Relaxed structures from a DFT study of a single Co adatom on Cu(100) with a quarter monolayer of I

They can include metastable forms and reference structures, such as a clean host or a free molecule. Learned potentials proposed many of the starting structures, and made any amorphous part.

A clean slab (Cu80I4), relaxed in r2SCAN+rVV10 with the first 32 atoms held:
84
Lattice="10.0709 0 0 0 10.0709 0 0 0 24.6" pbc="T T F"
Cu 0 0 2
Cu 2.518 0 2
Cu 5.035 0 2
Cu 7.553 0 2
Cu 0 2.518 2
Cu 2.518 2.518 2
Cu 5.035 2.518 2
Cu 7.553 2.518 2
Cu 0 5.035 2
Cu 2.518 5.035 2
Cu 5.035 5.035 2
Cu 7.553 5.035 2
Cu 0 7.553 2
Cu 2.518 7.553 2
Cu 5.035 7.553 2
Cu 7.553 7.553 2
Cu 1.259 1.259 3.78
Cu 3.777 1.259 3.78
Cu 6.294 1.259 3.78
Cu 8.812 1.259 3.78
Cu 1.259 3.777 3.78
Cu 3.777 3.777 3.78
Cu 6.294 3.777 3.78
Cu 8.812 3.777 3.78
Cu 1.259 6.294 3.78
Cu 3.777 6.294 3.78
Cu 6.294 6.294 3.78
Cu 8.812 6.294 3.78
Cu 1.259 8.812 3.78
Cu 3.777 8.812 3.78
Cu 6.294 8.812 3.78
Cu 8.812 8.812 3.78
Cu 2.523 2.523 5.563
Cu 5.031 2.523 5.563
Cu 7.558 2.523 5.563
Cu 10.066 2.523 5.563
Cu 2.523 5.031 5.563
Cu 5.031 5.031 5.563
Cu 7.558 5.031 5.563
Cu 10.066 5.031 5.563
Cu 2.523 7.558 5.563
Cu 5.031 7.558 5.563
Cu 7.558 7.558 5.563
Cu 10.066 7.558 5.563
Cu 2.523 10.066 5.563
Cu 5.031 10.066 5.563
Cu 7.558 10.066 5.563
Cu 10.066 10.066 5.563
Cu 1.259 1.259 7.318
Cu 3.777 1.259 7.347
Cu 6.294 1.259 7.318
Cu 8.812 1.259 7.347
Cu 1.259 3.777 7.347
Cu 6.294 3.777 7.347
Cu 1.259 6.294 7.318
Cu 3.777 6.294 7.347
Cu 6.294 6.294 7.318
Cu 8.812 6.294 7.347
Cu 1.259 8.812 7.347
Cu 6.294 8.812 7.347
Cu 3.777 3.777 7.403
Cu 8.812 3.777 7.403
Cu 3.777 8.812 7.403
Cu 8.812 8.812 7.403
Cu 2.528 2.528 9.114
Cu 5.025 2.528 9.114
Cu 7.564 2.528 9.114
Cu 10.061 2.528 9.114
Cu 2.528 5.025 9.114
Cu 5.025 5.025 9.114
Cu 7.564 5.025 9.114
Cu 10.061 5.025 9.114
Cu 2.528 7.564 9.114
Cu 5.025 7.564 9.114
Cu 7.564 7.564 9.114
Cu 10.061 7.564 9.114
Cu 2.528 10.061 9.114
Cu 5.025 10.061 9.114
Cu 7.564 10.061 9.114
Cu 10.061 10.061 9.114
I 1.259 1.259 11.145
I 6.294 1.259 11.145
I 1.259 6.294 11.145
I 6.294 6.294 11.145

A clean slab (Cu80I4), relaxed in PBEsol with the first 32 atoms held:
84
Lattice="10.08 0 0 0 10.08 0 0 0 24.6221" pbc="T T F"
Cu 0 0 2.002
Cu 2.52 0 2.002
Cu 5.04 0 2.002
Cu 7.56 0 2.002
Cu 0 2.52 2.002
Cu 2.52 2.52 2.002
Cu 5.04 2.52 2.002
Cu 7.56 2.52 2.002
Cu 0 5.04 2.002
Cu 2.52 5.04 2.002
Cu 5.04 5.04 2.002
Cu 7.56 5.04 2.002
Cu 0 7.56 2.002
Cu 2.52 7.56 2.002
Cu 5.04 7.56 2.002
Cu 7.56 7.56 2.002
Cu 1.26 1.26 3.784
Cu 3.78 1.26 3.784
Cu 6.3 1.26 3.784
Cu 8.82 1.26 3.784
Cu 1.26 3.78 3.784
Cu 3.78 3.78 3.784
Cu 6.3 3.78 3.784
Cu 8.82 3.78 3.784
Cu 1.26 6.3 3.784
Cu 3.78 6.3 3.784
Cu 6.3 6.3 3.784
Cu 8.82 6.3 3.784
Cu 1.26 8.82 3.784
Cu 3.78 8.82 3.784
Cu 6.3 8.82 3.784
Cu 8.82 8.82 3.784
Cu 2.525 2.525 5.566
Cu 5.035 2.525 5.566
Cu 7.565 2.525 5.566
Cu 10.075 2.525 5.566
Cu 2.525 5.035 5.566
Cu 5.035 5.035 5.566
Cu 7.565 5.035 5.566
Cu 10.075 5.035 5.566
Cu 2.525 7.565 5.566
Cu 5.035 7.565 5.566
Cu 7.565 7.565 5.566
Cu 10.075 7.565 5.566
Cu 2.525 10.075 5.566
Cu 5.035 10.075 5.566
Cu 7.565 10.075 5.566
Cu 10.075 10.075 5.566
Cu 1.26 1.26 7.322
Cu 3.78 1.26 7.348
Cu 6.3 1.26 7.322
Cu 8.82 1.26 7.348
Cu 1.26 3.78 7.348
Cu 6.3 3.78 7.348
Cu 1.26 6.3 7.322
Cu 3.78 6.3 7.348
Cu 6.3 6.3 7.322
Cu 8.82 6.3 7.348
Cu 1.26 8.82 7.348
Cu 6.3 8.82 7.348
Cu 3.78 3.78 7.406
Cu 8.82 3.78 7.406
Cu 3.78 8.82 7.406
Cu 8.82 8.82 7.406
Cu 2.531 2.531 9.116
Cu 5.029 2.531 9.116
Cu 7.571 2.531 9.116
Cu 10.069 2.531 9.116
Cu 2.531 5.029 9.116
Cu 5.029 5.029 9.116
Cu 7.571 5.029 9.116
Cu 10.069 5.029 9.116
Cu 2.531 7.571 9.116
Cu 5.029 7.571 9.116
Cu 7.571 7.571 9.116
Cu 10.069 7.571 9.116
Cu 2.531 10.069 9.116
Cu 5.029 10.069 9.116
Cu 7.571 10.069 9.116
Cu 10.069 10.069 9.116
I 1.26 1.26 11.097
I 6.3 1.26 11.097
I 1.26 6.3 11.097
I 6.3 6.3 11.097

A clean slab (Cu80I4), relaxed in RPBE with the first 32 atoms held:
84
Lattice="10.3891 0 0 0 10.3891 0 0 0 25.3774" pbc="T T F"
Cu 0 0 2.063
Cu 2.597 0 2.063
Cu 5.194 0 2.063
Cu 7.792 0 2.063
Cu 0 2.597 2.063
Cu 2.597 2.597 2.063
Cu 5.194 2.597 2.063
Cu 7.792 2.597 2.063
Cu 0 5.194 2.063
Cu 2.597 5.194 2.063
Cu 5.194 5.194 2.063
Cu 7.792 5.194 2.063
Cu 0 7.792 2.063
Cu 2.597 7.792 2.063
Cu 5.194 7.792 2.063
Cu 7.792 7.792 2.063
Cu 1.299 1.299 3.9
Cu 3.896 1.299 3.9
Cu 6.493 1.299 3.9
Cu 9.091 1.299 3.9
Cu 1.299 3.896 3.9
Cu 3.896 3.896 3.9
Cu 6.493 3.896 3.9
Cu 9.091 3.896 3.9
Cu 1.299 6.493 3.9
Cu 3.896 6.493 3.9
Cu 6.493 6.493 3.9
Cu 9.091 6.493 3.9
Cu 1.299 9.091 3.9
Cu 3.896 9.091 3.9
Cu 6.493 9.091 3.9
Cu 9.091 9.091 3.9
Cu 2.604 2.604 5.733
Cu 5.188 2.604 5.733
Cu 7.798 2.604 5.733
Cu 10.383 2.604 5.733
Cu 2.604 5.188 5.733
Cu 5.188 5.188 5.733
Cu 7.798 5.188 5.733
Cu 10.383 5.188 5.733
Cu 2.604 7.798 5.733
Cu 5.188 7.798 5.733
Cu 7.798 7.798 5.733
Cu 10.383 7.798 5.733
Cu 2.604 10.383 5.733
Cu 5.188 10.383 5.733
Cu 7.798 10.383 5.733
Cu 10.383 10.383 5.733
Cu 1.299 1.299 7.532
Cu 6.493 1.299 7.532
Cu 1.299 6.493 7.532
Cu 6.493 6.493 7.532
Cu 3.896 1.299 7.571
Cu 9.091 1.299 7.571
Cu 1.299 3.896 7.571
Cu 3.896 3.896 7.635
Cu 6.493 3.896 7.571
Cu 9.091 3.896 7.635
Cu 3.896 6.493 7.571
Cu 9.091 6.493 7.571
Cu 1.299 9.091 7.571
Cu 3.896 9.091 7.635
Cu 6.493 9.091 7.571
Cu 9.091 9.091 7.635
Cu 2.605 2.605 9.381
Cu 5.187 2.605 9.381
Cu 7.8 2.605 9.381
Cu 10.382 2.605 9.381
Cu 2.605 5.187 9.381
Cu 5.187 5.187 9.381
Cu 7.8 5.187 9.381
Cu 10.382 5.187 9.381
Cu 2.605 7.8 9.381
Cu 5.187 7.8 9.381
Cu 7.8 7.8 9.381
Cu 10.382 7.8 9.381
Cu 2.605 10.382 9.381
Cu 5.187 10.382 9.381
Cu 7.8 10.382 9.381
Cu 10.382 10.382 9.381
I 1.299 1.299 11.469
I 6.493 1.299 11.469
I 1.299 6.493 11.469
I 6.493 6.493 11.469
